Relaxed point defects in GaAlTe2 (P63mc)

Each is one defect in a periodic cell, named by the atoms that it adds and removes. Nearby atoms may have rearranged, and its site needn't be the most stable one. Unless it was free, the lattice is the bulk crystal's, which may come from another functional.

Ga in place of one Te atom (Al14Ga15Te27, charge +2, atomic moments summing to 0.6 μB), loosely relaxed in r2SCAN+rVV10:
56
Lattice="8.1553 7.0627 0 -2.0388 10.5941 0 0 0 17.0559" pbc="T T T"
Ga -0.25 2.437 0.196
Te 1.98 5.708 1.777
Te 6.319 5.982 1.795
Te 4.253 9.305 1.762
Te 0.005 9.54 1.777
Te 6.216 12.773 1.758
Te 1.979 13.006 1.801
Al 4.103 6.921 2.946
Al -0.001 7.082 2.946
Al 2.172 10.587 2.935
Al 4.182 14.104 2.941
Al 6.549 10.268 2.96
Al 0.101 0.372 3.08
Al 1.832 3.332 3.121
Ga 4.112 6.976 5.423
Ga 0.033 7.065 5.423
Ga 2.122 10.555 5.411
Ga 4.148 14.1 5.417
Ga 6.28 10.479 5.49
Ga 0.07 0.062 5.577
Ga 2 3.445 5.626
Te 4.165 9.351 6.648
Te 6.189 5.839 6.697
Te 2.067 5.868 6.709
Te 0.096 9.394 6.708
Te 2.135 12.908 6.681
Te 6.179 12.883 6.654
Te 0.045 2.307 6.982
Te -0.062 4.731 10.403
Te 4.029 4.726 10.376
Te 6.044 8.238 10.416
Te 1.977 8.268 10.429
Te -0.045 11.77 10.401
Te 3.982 11.781 10.386
Te 6.058 15.287 10.378
Al 2.002 3.543 11.615
Al 8.111 7.047 11.613
Al 6.042 10.616 11.604
Al 4.023 14.131 11.644
Al -0.053 7.069 11.652
Al 4.017 7.061 11.65
Al 1.976 10.613 11.688
Ga 2.029 3.554 14.093
Ga 3.912 7.024 14.139
Ga 8.111 7.031 14.089
Ga -0.07 7.189 14.143
Ga 6.004 10.65 14.076
Ga 4.016 14.148 14.13
Ga 2.036 10.587 14.194
Te -0.064 4.723 15.319
Te 6.043 8.261 15.302
Te 4.012 4.718 15.441
Te -0.117 11.816 15.414
Te 4.019 11.811 15.449
Te 6.027 15.325 15.44
Te 1.961 8.255 15.488

Ga in place of one Te atom (Al14Ga15Te27, charge -2, atomic moments summing to 0.4 μB), relaxed in r2SCAN+rVV10:
56
Lattice="8.1553 7.0627 0 -2.0388 10.5941 0 0 0 17.0559" pbc="T T T"
Te 2.03 5.864 1.897
Te 6.118 5.911 1.901
Te -0.03 9.435 1.912
Te 4.091 9.443 1.901
Te 6.112 12.933 1.896
Te 2.001 12.957 1.874
Te -0.004 2.362 2.036
Al -0.013 7.066 3.135
Al 4.05 7.078 3.133
Al 2.023 10.606 3.135
Al 4.045 14.126 3.108
Al 2.053 3.545 3.326
Al 8.128 7.048 3.326
Al 6.083 10.619 3.317
Ga 0.005 7.042 5.607
Ga 4.059 7.103 5.609
Ga 1.998 10.587 5.612
Ga 4.044 14.117 5.576
Ga 1.901 3.428 5.829
Ga 8.109 7.229 5.825
Ga 6.267 10.523 5.812
Te 6.054 5.846 6.842
Te 2.066 5.902 6.85
Te -0.005 9.374 6.843
Te 6.103 13.004 6.839
Ga -0.003 2.346 6.883
Te 4.051 9.448 6.853
Te 2.086 12.915 6.867
Te 0.006 4.703 10.133
Te 6.13 8.248 10.123
Te 0.003 11.787 10.124
Te 4.087 4.714 10.206
Te 2.041 8.244 10.189
Te 4.089 11.774 10.194
Te 6.123 15.303 10.205
Al 0.02 0.025 11.402
Al 2.043 3.529 11.411
Al 0.022 7.041 11.429
Al 4.099 7.091 11.427
Al 2.04 10.603 11.425
Al 6.147 10.582 11.408
Al 4.092 14.124 11.443
Ga 2.048 3.52 13.895
Ga 0.018 7.046 13.907
Ga 4.101 7.07 13.905
Ga -2.019 10.607 13.888
Ga 2.056 10.589 13.904
Ga 6.151 10.578 13.894
Ga 4.095 14.122 13.917
Te 0.009 4.694 15.2
Te 4.075 4.709 15.179
Te 2.04 8.235 15.193
Te 6.135 8.24 15.201
Te 0 11.77 15.193
Te 4.096 11.761 15.179
Te 6.125 15.315 15.179

Al in place of one Ga atom (Al15Ga13Te28, charge -2), relaxed in r2SCAN+rVV10:
56
Lattice="8.1553 7.0627 0 -2.0388 10.5941 0 0 0 17.0559" pbc="T T T"
Te 6.146 5.826 1.642
Te 0.073 2.339 1.736
Te 0.104 9.342 1.764
Te 4.07 9.421 1.762
Te 2.202 5.944 1.938
Te 6.189 12.804 1.923
Te 2.056 12.935 1.856
Al 2.028 3.57 3.047
Al -1.968 10.484 2.997
Al 4.151 14.131 2.999
Al 0.055 7.006 3.081
Al 2.06 10.564 3.086
Al 4.495 7.247 3.242
Al 6.142 10.212 3.211
Al 6.889 7.718 4.96
Ga 1.926 3.535 5.528
Ga 4.021 14.234 5.482
Ga 3.877 7.014 5.63
Ga -0.073 7.214 5.559
Ga 1.95 10.581 5.563
Ga 6.045 10.716 5.617
Te 2.014 12.999 6.738
Te -0.081 2.296 6.752
Te 6.033 5.94 6.81
Te 4.018 9.444 6.834
Te -0.099 9.534 6.751
Te 6.039 13.085 6.828
Te 1.836 5.86 6.889
Te -0.013 4.69 10.285
Te 4.077 4.702 10.289
Te 2.038 8.241 10.264
Te 6.115 8.242 10.303
Te 0.007 11.772 10.275
Te 4.078 11.774 10.288
Te 6.121 15.304 10.285
Al 2.044 3.523 11.543
Al 0.017 7.054 11.529
Al 4.075 7.061 11.539
Al -2.02 10.593 11.54
Al 2.049 10.586 11.536
Al 4.09 14.127 11.545
Al 6.119 10.595 11.558
Ga 2.045 3.53 14.022
Ga 0.017 7.054 14.013
Ga 4.095 7.057 14.016
Ga -2.018 10.59 14.021
Ga 2.053 10.588 14.018
Ga 6.141 10.602 14.037
Ga 4.09 14.131 14.024
Te 0.01 4.718 15.318
Te 4.071 4.707 15.296
Te 2.046 8.231 15.29
Te 6.123 8.239 15.293
Te 0.005 11.768 15.3
Te 4.078 11.774 15.297
Te 6.126 15.299 15.298

Al in place of one Te atom (Al15Ga14Te27, charge +1), relaxed in r2SCAN+rVV10:
56
Lattice="8.1553 7.0627 0 -2.0388 10.5941 0 0 0 17.0559" pbc="T T T"
Te 2.033 5.893 1.816
Te 6.095 5.932 1.812
Te 0.001 9.442 1.834
Te 4.041 9.424 1.773
Te 2.054 12.975 1.806
Te 6.098 12.99 1.79
Te -0.063 2.443 1.873
Al 8.136 7.126 2.996
Al 2.045 3.542 3.056
Al -0.021 7.068 3.054
Al 4.043 7.097 3.069
Al 2.046 10.626 3.061
Al 5.968 10.675 3.113
Al 4.08 14.179 3.059
Ga 2.213 3.406 5.548
Ga 0.02 6.956 5.536
Ga -1.944 10.38 5.483
Ga 2.059 10.595 5.543
Ga 4.18 14.176 5.546
Ga 4.064 7.039 5.554
Ga 5.959 10.565 5.595
Al -0.071 2.415 6.147
Te 2.028 5.756 6.832
Te 0.028 9.388 6.826
Te 6.175 6.005 6.868
Te 3.992 9.371 6.885
Te 6.137 12.944 6.858
Te 2.16 12.97 6.857
Te -0.009 4.688 10.279
Te 4.077 4.712 10.31
Te 2.031 8.234 10.314
Te 6.125 8.255 10.293
Te -0.012 11.779 10.277
Te 4.077 11.768 10.316
Te 6.116 15.302 10.316
Al 2.033 10.597 11.547
Al 0.009 0.007 11.554
Al 2.041 3.529 11.55
Al 0.002 7.043 11.551
Al 4.093 7.068 11.551
Al 6.125 10.594 11.565
Al 4.083 14.124 11.561
Ga 2.043 3.529 14.03
Ga 0 7.051 14.031
Ga 4.098 7.071 14.03
Ga -2.028 10.601 14.032
Ga 2.037 10.601 14.027
Ga 6.128 10.592 14.042
Ga 4.085 14.128 14.035
Te -0.002 4.707 15.307
Te 4.07 4.714 15.292
Te 2.03 8.24 15.284
Te 6.12 8.242 15.309
Te -0.006 11.777 15.308
Te 4.07 11.773 15.295
Te 6.111 15.311 15.299

Al in place of one Te atom (Al15Ga14Te27, charge +3), loosely relaxed in r2SCAN+rVV10:
56
Lattice="8.1553 7.0627 0 -2.0388 10.5941 0 0 0 17.0559" pbc="T T T"
Al -0.265 2.598 0.139
Te 2.019 5.814 1.714
Te 6.202 5.908 1.728
Te 4.168 9.334 1.728
Te 0.011 9.448 1.734
Te 6.18 12.89 1.691
Te 1.978 12.957 1.739
Al 6.429 10.423 2.775
Al 4.11 14.072 2.949
Al 0.004 7.037 2.982
Al 4.099 6.995 2.989
Al 2.106 10.576 2.985
Al 2.041 3.543 3.089
Al 6.159 17.41 3.186
Ga 6.264 10.48 5.341
Ga 4.105 14.075 5.418
Ga 0.007 7.038 5.45
Ga 4.093 6.988 5.456
Ga 2.072 10.536 5.451
Ga 1.987 3.44 5.602
Ga -1.993 10.6 5.663
Te 4.185 9.383 6.618
Te 6.139 12.837 6.627
Te 2.053 5.85 6.723
Te 6.143 5.804 6.74
Te 2.093 12.897 6.704
Te 0.085 9.347 6.778
Te -0.001 2.318 6.883
Te -0.032 4.774 10.393
Te 4.051 4.794 10.414
Te 6.08 8.272 10.384
Te -0.032 11.825 10.386
Te 3.993 11.824 10.394
Te 6.096 15.344 10.404
Te 2.003 8.313 10.505
Al 2.021 3.585 11.618
Al 8.137 7.113 11.622
Al 6.068 10.648 11.57
Al 4.053 14.178 11.641
Al -0.036 7.089 11.675
Al 4.083 7.131 11.683
Al 1.971 10.688 11.704
Ga 6.003 10.694 14.047
Ga 2.056 3.584 14.102
Ga 8.143 7.11 14.105
Ga 4.063 14.191 14.12
Ga 3.942 7.068 14.183
Ga -0.053 7.277 14.174
Ga 2.073 10.655 14.22
Te -0.063 4.726 15.361
Te 6.11 8.361 15.398
Te 4.045 4.744 15.452
Te 1.989 8.32 15.514
Te -0.151 11.904 15.524
Te 4.054 11.866 15.477
Te 6.041 15.398 15.461

Al in place of one Te atom (Al15Ga14Te27, charge -1), relaxed in r2SCAN+rVV10:
56
Lattice="8.1553 7.0627 0 -2.0388 10.5941 0 0 0 17.0559" pbc="T T T"
Te 2.036 5.883 1.826
Te 6.106 5.92 1.836
Te -0.025 9.446 1.842
Te 4.067 9.456 1.818
Te 2.015 12.966 1.816
Te 6.107 12.971 1.813
Te -0.008 2.377 2.005
Al -0.01 7.075 3.068
Al 4.052 7.101 3.073
Al 2.017 10.618 3.082
Al 4.048 14.145 3.067
Al 2.083 3.578 3.224
Al 6.04 10.661 3.19
Al 6.087 17.62 3.227
Ga 0.008 7.046 5.545
Ga 4.05 14.135 5.544
Ga 4.072 7.132 5.552
Ga 1.992 10.604 5.563
Ga 2.04 3.531 5.721
Ga 8.114 7.074 5.725
Ga 6.117 10.628 5.675
Al -0.012 2.368 6.333
Te 2.079 5.934 6.816
Te 6.045 5.862 6.83
Te 0.004 9.368 6.818
Te 4.039 9.467 6.832
Te 6.111 13.024 6.82
Te 2.09 12.927 6.852
Te -0.002 4.692 10.235
Te 6.129 8.25 10.243
Te -0.003 11.784 10.243
Te 4.078 4.704 10.275
Te 2.043 8.251 10.271
Te 4.084 11.774 10.276
Te 6.116 15.309 10.272
Al 2.042 3.532 11.521
Al 0.012 7.052 11.501
Al 4.096 7.067 11.51
Al -2.024 10.604 11.517
Al 2.044 10.605 11.517
Al 6.131 10.592 11.522
Al 4.09 14.126 11.527
Ga 2.047 3.527 14.002
Ga 0.009 7.05 13.982
Ga 4.11 7.073 13.991
Ga -2.024 10.605 13.997
Ga 2.037 10.602 13.997
Ga 6.139 10.589 14.002
Ga 4.092 14.13 14.002
Te 0.004 4.712 15.283
Te 4.076 4.718 15.266
Te 2.038 8.236 15.253
Te 6.128 8.244 15.289
Te -0.006 11.776 15.289
Te 4.079 11.771 15.263
Te 6.123 15.312 15.265

Al in place of one Te atom (Al15Ga14Te27, charge -3), loosely relaxed in r2SCAN+rVV10:
56
Lattice="8.1553 7.0627 0 -2.0388 10.5941 0 0 0 17.0559" pbc="T T T"
Te 2.091 6.026 1.821
Te 4.118 9.597 1.836
Te 2.05 13.097 1.786
Te 6.196 6.092 1.918
Te -0.033 9.61 1.947
Te 6.14 13.072 1.86
Te 0.029 2.494 1.961
Al 0.032 7.195 3.08
Al 4.096 7.243 3.085
Al 2.068 10.764 3.102
Al 4.068 14.277 3.065
Al 2.103 3.698 3.197
Al 6.117 10.748 3.244
Al 0.005 0.205 3.399
Ga 0.038 7.161 5.544
Ga 4.041 14.274 5.53
Ga 4.12 7.268 5.55
Ga 2.045 10.721 5.58
Ga 1.979 3.597 5.677
Ga 6.264 10.665 5.733
Ga -0.002 0.329 5.93
Te 2.132 6.052 6.748
Te 6.07 5.98 6.847
Te 0.056 9.471 6.818
Te 4.082 9.581 6.847
Te 2.097 13.052 6.836
Te 6.104 13.144 6.756
Al 0.067 2.612 6.892
Te 0.09 4.048 9.316
Te 6.073 15.143 10.236
Te 4.064 4.578 10.301
Te 0.05 11.494 10.321
Te 4.105 11.578 10.348
Te 1.808 7.859 10.432
Te 6.061 8.209 10.449
Al 1.865 3.394 11.221
Al 6.551 11.098 11.427
Al 4.037 6.939 11.537
Al 4.069 13.973 11.485
Al 6.045 17.473 11.49
Al 2.066 10.261 11.553
Al -0.367 6.529 11.677
Ga 1.842 3.517 13.768
Ga 6.229 10.544 13.869
Ga 4.017 7.006 14.005
Ga 2.059 10.463 14.007
Ga 4.094 14.051 13.958
Ga 6.082 17.497 13.968
Ga -0.066 7.081 14.089
Te 3.958 4.56 15.101
Te -0.045 11.745 15.113
Te 6.099 8.188 15.206
Te 4.112 11.684 15.188
Te 0.007 4.637 15.351
Te 2.02 8.186 15.404
Te 5.991 15.255 15.411

Al in place of one Te atom (Al15Ga14Te27, charge -2, atomic moments summing to 0.3 μB), relaxed in r2SCAN+rVV10:
56
Lattice="8.1553 7.0627 0 -2.0388 10.5941 0 0 0 17.0559" pbc="T T T"
Te 2.034 5.885 1.885
Te 6.12 5.941 1.873
Te -0.033 9.465 1.888
Te 4.092 9.475 1.893
Te 1.994 12.989 1.862
Te 6.114 12.953 1.886
Te -0.007 2.388 2.001
Al -0.01 7.097 3.114
Al 4.053 7.104 3.115
Al 2.018 10.636 3.118
Al 4.047 14.158 3.085
Al 2.04 3.566 3.312
Al 8.125 7.078 3.297
Al 6.093 10.638 3.311
Ga 0.006 7.075 5.584
Ga 4.059 7.132 5.591
Ga 1.99 10.625 5.593
Ga 4.043 14.154 5.55
Ga 1.893 3.451 5.819
Ga 8.104 7.267 5.796
Ga 6.272 10.55 5.811
Te 2.064 5.937 6.829
Te 6.053 5.872 6.822
Te -0.007 9.4 6.819
Te 4.036 9.478 6.833
Te 6.097 13.047 6.817
Te 2.093 12.951 6.851
Al -0.003 2.367 6.971
Te 6.115 8.242 10.147
Te 0.003 11.782 10.148
Te -0.002 4.709 10.153
Te 4.081 4.713 10.226
Te 2.034 8.244 10.21
Te 4.088 11.767 10.21
Te 6.112 15.297 10.221
Al 0.011 0.018 11.42
Al 2.035 3.526 11.435
Al 6.141 10.58 11.434
Al 0.014 7.044 11.456
Al 4.084 7.088 11.462
Al 2.042 10.599 11.459
Al 4.084 14.117 11.466
Ga 2.044 3.497 13.924
Ga 0.02 7.031 13.938
Ga 4.095 7.052 13.942
Ga -2.024 10.591 13.909
Ga 2.055 10.568 13.941
Ga 6.152 10.562 13.925
Ga 4.097 14.105 13.941
Te 0.012 4.68 15.229
Te 4.07 4.687 15.204
Te 2.038 8.218 15.234
Te 6.133 8.222 15.228
Te -0.007 11.749 15.224
Te 4.096 11.746 15.208
Te 6.125 15.303 15.203

Te in place of one Ga atom (Al14Ga13Te29, charge +1), relaxed in r2SCAN+rVV10:
56
Lattice="8.1553 7.0627 0 -2.0388 10.5941 0 0 0 17.0559" pbc="T T T"
Te 2.023 5.878 1.63
Te 4.074 9.412 1.649
Te 2.045 12.947 1.618
Te 6.081 12.971 1.666
Te -0.007 2.296 1.916
Te 6.126 5.927 1.983
Te -0.053 9.439 1.966
Al 2.105 3.557 2.927
Al 2.107 10.645 2.949
Al 6.043 10.648 2.948
Al -0.017 6.964 2.961
Al 3.947 7.116 2.975
Al 4.023 14.057 2.998
Al 8.133 7.076 3.255
Ga 2.205 3.535 5.389
Ga -0.022 6.874 5.42
Ga 3.864 7.178 5.441
Ga 2.227 10.621 5.412
Ga 6.05 10.748 5.413
Ga 3.93 14.026 5.474
Te 6.117 17.626 6.03
Te 0.463 9.149 6.725
Te 0.045 2.881 6.762
Te 1.977 5.784 6.795
Te 5.646 5.763 6.771
Te 4.194 9.454 6.793
Te 1.99 12.842 6.831
Te 6.028 13.056 6.788
Te 4.08 4.703 10.344
Te 2.057 8.234 10.345
Te 6.13 8.233 10.314
Te -0.005 11.767 10.317
Te 4.085 11.771 10.33
Te 6.128 15.313 10.306
Te 0.006 4.716 10.366
Al 2.054 3.517 11.596
Al 0.01 7.078 11.593
Al 4.106 7.061 11.591
Al -2.025 10.59 11.586
Al 2.048 10.597 11.577
Al 6.126 10.581 11.583
Al 4.107 14.128 11.575
Ga 2.064 3.52 14.072
Ga 0.005 7.069 14.069
Ga 4.102 7.069 14.068
Ga -2.024 10.593 14.063
Ga 2.045 10.6 14.053
Ga 6.136 10.573 14.057
Ga 4.116 14.14 14.053
Te 0.003 4.702 15.321
Te 4.098 4.714 15.323
Te 2.036 8.249 15.323
Te 6.128 8.234 15.346
Te -0.001 11.765 15.342
Te 4.088 11.775 15.297
Te 6.125 15.316 15.349

Te in place of one Ga atom (Al14Ga13Te29, charge -1), loosely relaxed in r2SCAN+rVV10:
56
Lattice="8.1553 7.0627 0 -2.0388 10.5941 0 0 0 17.0559" pbc="T T T"
Te 5.746 5.818 1.445
Te -0.037 9.433 1.641
Te -0.155 2.49 1.666
Te 1.815 5.925 1.926
Te 3.929 9.547 1.908
Te 1.893 12.94 1.901
Te 6.05 13.059 1.948
Al 7.835 7.048 2.383
Al 3.936 7.104 2.964
Al 1.877 3.521 3.128
Al 6.03 10.654 3.144
Al 3.942 14.249 3.053
Al 1.803 10.616 3.214
Al -0.167 7.274 3.277
Te 6.256 16.807 4.729
Ga 4.08 7.123 5.428
Ga 3.972 14.152 5.524
Ga 1.905 3.423 5.605
Ga 6.235 10.577 5.61
Ga 1.88 10.497 5.724
Ga 0.1 7.194 5.763
Te 6.23 6.002 6.615
Te 4.122 9.429 6.743
Te 6.069 13.007 6.749
Te 2.195 5.819 6.766
Te 2.006 12.939 6.821
Te -0.017 2.394 6.977
Te 0.25 9.271 7.356
Te 4.168 4.726 10.319
Te 0.056 4.753 10.28
Te 6.179 8.24 10.313
Te 0.073 11.777 10.312
Te 4.141 11.778 10.301
Te 6.174 15.299 10.336
Te 2.164 8.225 10.359
Al 2.097 3.549 11.515
Al 6.197 10.611 11.539
Al 0.095 7.078 11.573
Al 4.183 7.06 11.623
Al -1.966 10.605 11.556
Al 2.125 10.592 11.572
Al 4.151 14.118 11.579
Ga 2.065 3.52 13.988
Ga 0.076 7.091 14.046
Ga -1.97 10.601 14.036
Ga 6.184 10.612 14.02
Ga 4.161 7.052 14.083
Ga 2.118 10.587 14.053
Ga 4.14 14.119 14.05
Te 0.052 4.728 15.29
Te 4.08 4.666 15.277
Te 2.105 8.24 15.345
Te 6.185 8.266 15.318
Te 0.054 11.78 15.304
Te 4.143 11.774 15.326
Te 6.163 15.314 15.318

Te in place of one Ga atom (Al14Ga13Te29, charge -3), loosely relaxed in r2SCAN+rVV10:
56
Lattice="8.1553 7.0627 0 -2.0388 10.5941 0 0 0 17.0559" pbc="T T T"
Te -0.204 2.49 1.376
Te 0.041 9.178 1.351
Te 5.863 5.743 1.694
Te 5.996 12.902 2.049
Te 1.904 5.712 2.121
Te 3.872 9.416 2.108
Te 1.822 12.818 2.089
Al 6.076 17.617 2.177
Al -0.071 7.155 3.147
Al 6.084 10.432 3.141
Al 3.965 7.003 3.177
Al 3.891 14.097 3.208
Al 1.61 2.992 3.361
Al 1.342 10.494 3.369
Te -1.245 11.03 4.489
Ga 4.194 6.971 5.648
Ga 6.327 10.474 5.645
Ga -0.043 7.299 5.67
Ga 3.975 14.24 5.667
Ga 1.83 3.532 5.776
Ga 1.952 10.385 5.787
Te 6.083 12.946 6.704
Te 2.01 5.95 6.81
Te 4.188 9.395 6.831
Te 1.983 12.895 6.821
Te 6.192 5.9 6.915
Te -0.03 2.513 7.31
Te 0.103 9.309 7.325
Te 4.124 4.747 10.218
Te 0.05 4.795 10.243
Te 2.13 8.271 10.235
Te 6.165 8.278 10.278
Te 0.07 11.813 10.273
Te 4.141 11.813 10.252
Te 6.159 15.325 10.27
Al 2.092 3.596 11.484
Al 0.09 7.127 11.519
Al 4.143 7.084 11.519
Al -1.975 10.626 11.486
Al 2.121 10.608 11.496
Al 6.199 10.649 11.498
Al 4.113 14.17 11.498
Ga 2.082 3.58 13.959
Ga 0.102 7.146 13.986
Ga 4.166 7.064 13.98
Ga -1.971 10.631 13.962
Ga 2.129 10.601 13.975
Ga 6.203 10.649 13.978
Ga 4.107 14.152 13.972
Te 6.176 8.277 15.246
Te 0.067 11.807 15.231
Te 6.14 15.336 15.233
Te 4.1 4.717 15.277
Te 0.058 4.794 15.258
Te 2.153 8.264 15.283
Te 4.138 11.804 15.265

Te in place of one Ga atom (Al14Ga13Te29, charge -2, atomic moments summing to 0.6 μB), loosely relaxed in r2SCAN+rVV10:
56
Lattice="8.1553 7.0627 0 -2.0388 10.5941 0 0 0 17.0559" pbc="T T T"
Te 0.051 9.426 1.435
Te 5.778 5.847 1.458
Te -0.127 2.527 1.643
Te 3.971 9.532 1.986
Te 1.905 12.983 1.981
Te 6.052 13.104 2.037
Te 1.824 6.002 2.053
Al 7.979 7.035 2.298
Al 1.856 3.572 3.149
Al 4.005 7.08 3.075
Al 3.956 14.328 3.125
Al 1.762 10.585 3.172
Al 6.079 10.663 3.167
Al -0.289 7.531 3.358
Te -1.85 9.818 4.653
Ga 1.852 3.413 5.624
Ga 4.142 7.03 5.56
Ga 6.231 10.562 5.631
Ga 3.96 14.235 5.596
Ga 1.823 10.453 5.683
Ga 0.091 7.2 5.795
Te 4.09 9.433 6.731
Te 6.06 13.001 6.749
Te 2.122 5.804 6.806
Te 1.974 12.895 6.771
Te 6.074 5.894 6.949
Te -0.052 2.351 7.006
Te 0.212 9.292 7.375
Te 0.052 4.738 10.252
Te 4.146 4.7 10.284
Te 2.157 8.211 10.3
Te 6.173 8.243 10.296
Te 0.075 11.772 10.29
Te 4.141 11.766 10.272
Te 6.176 15.288 10.317
Al 2.088 3.541 11.502
Al 0.101 7.065 11.54
Al -1.967 10.6 11.523
Al 2.125 10.57 11.532
Al 6.197 10.608 11.521
Al 4.138 14.111 11.541
Al 4.175 7.041 11.576
Ga 2.08 3.523 13.971
Ga 4.186 7.019 14.035
Ga 0.094 7.075 14.011
Ga -1.965 10.59 14.002
Ga 2.127 10.567 14.013
Ga 6.197 10.603 14.002
Ga 4.128 14.107 14.012
Te 0.064 4.722 15.28
Te 4.093 4.658 15.281
Te 2.137 8.216 15.298
Te 6.194 8.252 15.29
Te 0.063 11.773 15.266
Te 4.146 11.764 15.297
Te 6.162 15.293 15.27

Te in place of one Al atom (Al13Ga14Te29, charge +1), relaxed in r2SCAN+rVV10:
56
Lattice="8.1553 7.0627 0 -2.0388 10.5941 0 0 0 17.0559" pbc="T T T"
Te 2.137 5.809 1.684
Te 0.02 9.352 1.74
Te 4.057 9.4 1.714
Te 1.974 12.867 1.653
Te 6.106 12.913 1.682
Te -0.011 2.233 1.799
Te 6.092 5.857 1.787
Al 1.959 3.445 2.915
Al 0.057 6.922 2.898
Al 6.177 10.537 2.897
Al 3.99 13.994 2.908
Al 4.029 7.096 3.022
Al 2.059 10.594 3
Te 6.125 16.451 3.7
Ga 2.105 3.563 5.394
Ga 0.001 6.981 5.393
Ga 6.043 10.623 5.376
Ga 4.037 14.034 5.401
Ga 4.03 7.134 5.492
Ga 2.051 10.628 5.485
Ga 0 0.08 6.097
Te 2.055 5.883 6.745
Te 6.109 12.956 6.702
Te -0.001 2.523 6.77
Te 6.019 5.807 6.778
Te 0.098 9.328 6.801
Te 4.091 9.458 6.777
Te 2.018 12.95 6.785
Te 2.043 8.245 10.333
Te 6.111 8.24 10.35
Te 4.083 11.778 10.337
Te 6.121 15.307 10.338
Te 0.004 4.712 10.357
Te 4.079 4.719 10.355
Te -0.001 11.783 10.358
Al 2.057 3.544 11.618
Al 0.016 7.073 11.594
Al 4.075 7.073 11.613
Al -2.034 10.595 11.601
Al 2.053 10.594 11.59
Al 6.125 10.597 11.601
Al 4.09 14.129 11.59
Ga -0.001 0.009 14.076
Ga 2.053 3.547 14.108
Ga 0.008 7.065 14.071
Ga 4.095 7.095 14.101
Ga 2.038 10.605 14.067
Ga 6.14 10.6 14.079
Ga 4.097 14.133 14.066
Te -0.008 11.772 15.346
Te 4.075 11.776 15.321
Te 6.115 15.313 15.335
Te 0.002 4.726 15.356
Te 4.107 4.733 15.354
Te 2.012 8.263 15.358
Te 6.122 8.255 15.368

Te in place of one Al atom (Al13Ga14Te29, charge -1), relaxed in r2SCAN+rVV10:
56
Lattice="8.1553 7.0627 0 -2.0388 10.5941 0 0 0 17.0559" pbc="T T T"
Te 0.281 9.254 1.225
Te -0.004 2.374 1.601
Te 2.026 12.939 1.804
Te 6.078 12.984 1.842
Te 2.137 5.835 1.875
Te 6.215 5.961 1.913
Te 4.139 9.394 1.852
Al 1.91 10.481 2.83
Al 0.014 7.234 2.859
Al 6.255 10.554 2.941
Al 1.908 3.42 2.951
Al 4.1 7.075 3.13
Al 4.024 14.153 3.061
Te 6.24 16.814 3.801
Ga 1.832 10.543 5.346
Ga 1.904 3.439 5.443
Ga -0.078 7.115 5.36
Ga 6.049 10.583 5.421
Ga 3.938 14.148 5.536
Ga 3.99 7.035 5.6
Ga 7.84 6.974 6.199
Te 1.899 5.829 6.712
Te 3.954 9.476 6.688
Te 1.914 12.844 6.71
Te 6.069 12.972 6.67
Te -0.133 2.414 6.916
Te -0.02 9.349 6.904
Te 5.781 5.723 7.14
Te 0.035 4.706 10.331
Te 4.073 4.651 10.346
Te 2.092 8.234 10.291
Te 6.161 8.249 10.312
Te 0.038 11.767 10.328
Te 4.126 11.762 10.296
Te 6.151 15.295 10.321
Al 4.141 7.032 11.533
Al 2.052 3.513 11.62
Al 0.063 7.069 11.563
Al -1.991 10.59 11.578
Al 2.099 10.583 11.562
Al 6.162 10.598 11.588
Al 4.119 14.103 11.566
Ga 4.185 7.047 13.988
Ga 0.073 7.065 14.031
Ga 2.106 10.585 14.038
Ga 4.133 14.113 14.036
Ga 2.085 3.537 14.091
Ga -1.975 10.603 14.055
Ga 6.188 10.6 14.068
Te 0.043 4.745 15.343
Te 4.144 4.723 15.316
Te 2.148 8.206 15.255
Te 6.166 8.233 15.317
Te 0.06 11.77 15.323
Te 4.124 11.767 15.32
Te 6.156 15.297 15.29

Te in place of one Al atom (Al13Ga14Te29, charge -3), loosely relaxed in r2SCAN+rVV10:
56
Lattice="8.1553 7.0627 0 -2.0388 10.5941 0 0 0 17.0559" pbc="T T T"
Te 5.83 5.685 1.001
Te 0.105 2.537 1.471
Te 0.239 9.432 1.519
Te 6.19 13.111 1.941
Te 2.243 5.969 2.027
Te 4.283 9.396 1.998
Te 2.228 12.976 2.017
Al 2.023 3.487 2.904
Al 0.15 7.271 2.948
Al 6.398 10.639 2.946
Al 2.046 10.527 2.974
Al 4.291 14.673 3.04
Al 4.709 6.949 3.062
Te 7.499 6.643 3.704
Ga 1.952 3.432 5.42
Ga -0.022 7.15 5.438
Ga 6.215 10.56 5.436
Ga 4.142 6.921 5.518
Ga 1.971 10.519 5.466
Ga 3.988 14.224 5.495
Ga 8.021 6.945 6.167
Te 1.985 5.83 6.701
Te 4.123 9.405 6.676
Te 1.998 12.892 6.722
Te 6.105 12.958 6.674
Te -0.007 2.402 6.979
Te 0.088 9.337 7
Te 5.93 5.735 7.227
Te -0.057 4.754 10.236
Te 3.996 4.682 10.33
Te 2.05 8.25 10.277
Te 6.094 8.257 10.309
Te -0.026 11.752 10.278
Te 4.041 11.783 10.289
Te 6.082 15.309 10.323
Al 1.926 3.513 11.531
Al 0.01 7.082 11.539
Al 6.108 10.629 11.546
Al 4.07 7.05 11.557
Al 8.142 7.078 11.572
Al 2.025 10.593 11.56
Al 4.037 14.128 11.565
Ga 1.933 3.517 13.981
Ga 0.001 7.076 14.003
Ga 4.061 7.061 14.021
Ga 2.016 10.59 14.041
Ga 6.115 10.625 14.021
Ga 4.041 14.144 14.036
Ga 8.145 7.083 14.054
Te 3.963 4.68 15.249
Te -0.04 4.754 15.312
Te 2.03 8.231 15.308
Te 6.082 8.274 15.292
Te -0.021 11.789 15.312
Te 4.049 11.783 15.297
Te 6.1 15.301 15.283
